Relaxed structures: F-43m ScNiSb(100) on F-43m GaSb(100)

2 cells of ScNiSb(100) on 2 of GaSb(100), with [001] along [001]; the film is strained by +0.7% and +0.7% in the plane and −0.3% along its normal. The learned potential PET-MAD placed the film on the substrate, for up to three pairs of terminations. DFT then relaxed up to 6 Å on each side of the interface, with the rest of the substrate held and the rest of the film rigid, and the same atoms of each slab alone.

The interface (16 Ga, 16 Ni, 32 Sb and 16 Sc atoms), relaxed in r2SCAN+rVV10:
80
Lattice="4.3202 4.3202 0 -4.3202 4.3202 0 0 0 60.48" pbc="T T F"
Ga -4.312 4.32 6.793
Sb -1.821 4.32 6.909
Sb 1.836 4.323 6.913
Ga -2.161 2.16 8.518
Ga 2.159 2.159 8.516
Sb 0 2.151 10.09
Sb -0.001 6.491 10.089
Ga 0 0 11.609
Ga 0 4.32 11.609
Sb -2.16 4.32 13.136
Sb 2.16 4.32 13.136
Ga -2.16 2.16 14.664
Ga 2.16 2.16 14.664
Sb 0 2.16 16.191
Sb 0 6.48 16.191
Ga 0 0 17.718
Ga 0 4.32 17.718
Sb -2.16 4.32 19.246
Sb 2.16 4.32 19.246
Ga -2.16 2.16 20.773
Ga 2.16 2.16 20.773
Sb 0 2.16 22.301
Sb 0 6.48 22.301
Ga 0 0 23.828
Ga 0 4.32 23.828
Sb -2.152 4.316 25.352
Sb 2.151 4.316 25.352
Ga 2.155 2.156 26.878
Ga 2.156 6.477 26.878
Sb -0.006 1.926 28.399
Sb -0.005 6.703 28.399
Ga -0.007 4.314 29.57
Ni 4.312 4.314 30.041
Sc -0.009 2.147 31.44
Sb -2.205 4.313 31.402
Sb 2.188 4.313 31.402
Sc -0.009 6.48 31.44
Ni 2.151 2.152 32.928
Ni 2.15 6.472 32.928
Sb -0.01 2.145 34.444
Sc -2.162 4.312 34.437
Sc 2.141 4.312 34.437
Sb -0.01 6.479 34.444
Ni -0.01 4.311 35.944
Ni 4.31 4.311 35.944
Sc -0.01 2.152 37.458
Sb -2.17 4.313 37.458
Sb 2.151 4.313 37.458
Sc -0.01 6.472 37.458
Ni 2.15 2.151 38.969
Ni 2.15 6.471 38.969
Sb -0.01 2.153 40.483
Sc -2.17 4.312 40.483
Sc 2.15 4.312 40.483
Sb -0.01 6.473 40.483
Ni -0.01 4.311 41.994
Ni 4.31 4.311 41.994
Sc -0.01 2.152 43.507
Sb -2.17 4.313 43.508
Sb 2.151 4.313 43.508
Sc -0.01 6.472 43.507
Ni 2.15 2.151 45.019
Ni 2.15 6.471 45.019
Sb -0.01 2.153 46.532
Sc -2.17 4.312 46.532
Sc 2.15 4.312 46.532
Sb -0.01 6.473 46.532
Ni -0.01 4.311 48.043
Ni 4.31 4.311 48.043
Sb -2.172 4.313 49.522
Sb 2.156 4.312 49.521
Sc -0.007 2.155 49.555
Sc -0.006 6.471 49.554
Ni -2.165 6.471 51.015
Ni 2.155 6.472 51.016
Sc -2.176 4.314 52.496
Sc 2.173 4.316 52.492
Sb 0.001 2.088 52.624
Sb -0.003 6.538 52.626
Ni -0.004 4.31 53.71

The strained slab of F-43m ScNiSb(100) alone (16 Ni, 16 Sb and 16 Sc atoms), relaxed in r2SCAN+rVV10:
48
Lattice="4.3202 4.3202 0 -4.3202 4.3202 0 0 0 38.4" pbc="T T F"
Ni 4.306 4.308 7.504
Sb -2.109 4.308 8.56
Sb 2.081 4.307 8.56
Sc -0.013 2.169 8.686
Sc -0.013 6.446 8.686
Ni 2.145 2.146 10.168
Ni 2.145 6.466 10.168
Sc -2.184 4.306 11.627
Sc 2.154 4.306 11.628
Sb -0.015 2.15 11.659
Sb -0.015 6.461 11.659
Ni -0.016 4.304 13.149
Ni 4.305 4.304 13.149
Sc -0.015 2.145 14.663
Sb -2.175 4.306 14.663
Sb 2.145 4.306 14.663
Sc -0.015 6.465 14.663
Ni 2.145 2.144 16.174
Ni 2.145 6.464 16.174
Sb -0.015 2.146 17.688
Sc -2.175 4.305 17.688
Sc 2.145 4.305 17.688
Sb -0.015 6.466 17.688
Ni -0.016 4.304 19.199
Ni 4.305 4.304 19.199
Sc -0.015 2.145 20.712
Sb -2.175 4.306 20.712
Sb 2.145 4.306 20.712
Sc -0.015 6.465 20.712
Ni 2.145 2.144 22.224
Ni 2.145 6.464 22.224
Sb -0.015 2.146 23.737
Sc -2.175 4.305 23.737
Sc 2.145 4.305 23.737
Sb -0.015 6.466 23.737
Ni -0.016 4.304 25.248
Ni 4.305 4.304 25.248
Sb -2.177 4.306 26.727
Sb 2.151 4.305 26.726
Sc -0.013 2.148 26.76
Sc -0.011 6.464 26.759
Ni -2.171 6.465 28.22
Ni 2.15 6.465 28.221
Sc -2.181 4.307 29.701
Sc 2.168 4.309 29.697
Sb -0.004 2.081 29.829
Sb -0.009 6.531 29.831
Ni -0.01 4.303 30.915

The interface (16 Ga, 16 Ni, 32 Sb and 16 Sc atoms), relaxed in r2SCAN+rVV10:
80
Lattice="4.3202 4.3202 0 -4.3202 4.3202 0 0 0 64" pbc="T T F"
Sb 2.071 4.321 7.647
Ga 2.164 2.728 9.632
Ga 2.168 5.904 9.635
Sb 0.003 2.159 11.056
Sb 0.004 6.491 11.052
Ga -4.298 4.324 12.607
Ga -0.023 4.326 12.596
Sb -2.16 4.32 14.136
Sb 2.16 4.32 14.136
Ga -2.16 2.16 15.664
Ga 2.16 2.16 15.664
Sb 0 2.16 17.191
Sb 0 6.48 17.191
Ga 0 0 18.718
Ga 0 4.32 18.718
Sb -2.16 4.32 20.246
Sb 2.16 4.32 20.246
Ga -2.16 2.16 21.773
Ga 2.16 2.16 21.773
Sb 0 2.16 23.301
Sb 0 6.48 23.301
Ga 0 0 24.828
Ga 0 4.32 24.828
Sb -2.16 4.32 26.356
Sb 2.16 4.32 26.356
Ga -2.161 6.465 27.818
Ga -2.161 2.181 27.956
Sb 0.102 2.154 29.426
Sb -0.104 6.475 29.426
Ga 0.448 4.344 31.03
Ga 3.868 4.343 31.03
Sb -2.162 3.425 31.775
Ni 2.158 4.946 32.586
Sc 0.176 0.483 33.927
Sc -0.182 4.803 33.927
Sb 2.157 2.754 34.031
Sb -2.163 2.408 34.342
Ni 0.017 2.699 35.588
Ni -0.024 7.019 35.588
Sb 0.005 0.545 37.076
Sc 2.156 2.718 37.096
Sb -0.012 4.866 37.076
Sc -2.164 2.728 37.188
Ni -2.164 4.875 38.614
Ni 2.156 4.875 38.614
Sc -0.003 0.556 40.127
Sb -2.162 2.716 40.127
Sb 2.158 2.716 40.127
Sc -0.003 4.876 40.127
Ni -0.004 2.715 41.638
Ni -0.004 7.035 41.638
Sb -0.002 0.556 43.152
Sc -2.163 2.716 43.152
Sc 2.157 2.716 43.152
Sb -0.002 4.876 43.152
Ni -2.164 4.875 44.663
Ni 2.156 4.875 44.663
Sc -0.003 0.556 46.176
Sb -2.162 2.716 46.177
Sb 2.158 2.716 46.177
Sc -0.003 4.876 46.176
Ni -0.004 2.715 47.688
Ni -0.004 7.035 47.688
Sb -0.002 0.556 49.201
Sc -2.163 2.716 49.201
Sc 2.157 2.716 49.201
Sb -0.002 4.876 49.201
Ni -2.164 4.875 50.713
Ni 2.156 4.875 50.713
Sc 0 0.558 52.224
Sb -2.162 2.714 52.191
Sb 2.157 2.722 52.191
Sc -0.004 4.88 52.224
Ni -0.004 2.72 53.684
Ni -0.004 7.041 53.685
Sc -2.162 2.71 55.165
Sc 2.161 2.738 55.161
Sb -0.067 0.566 55.294
Sb 0.063 4.882 55.295
Ni -2.165 4.881 56.379
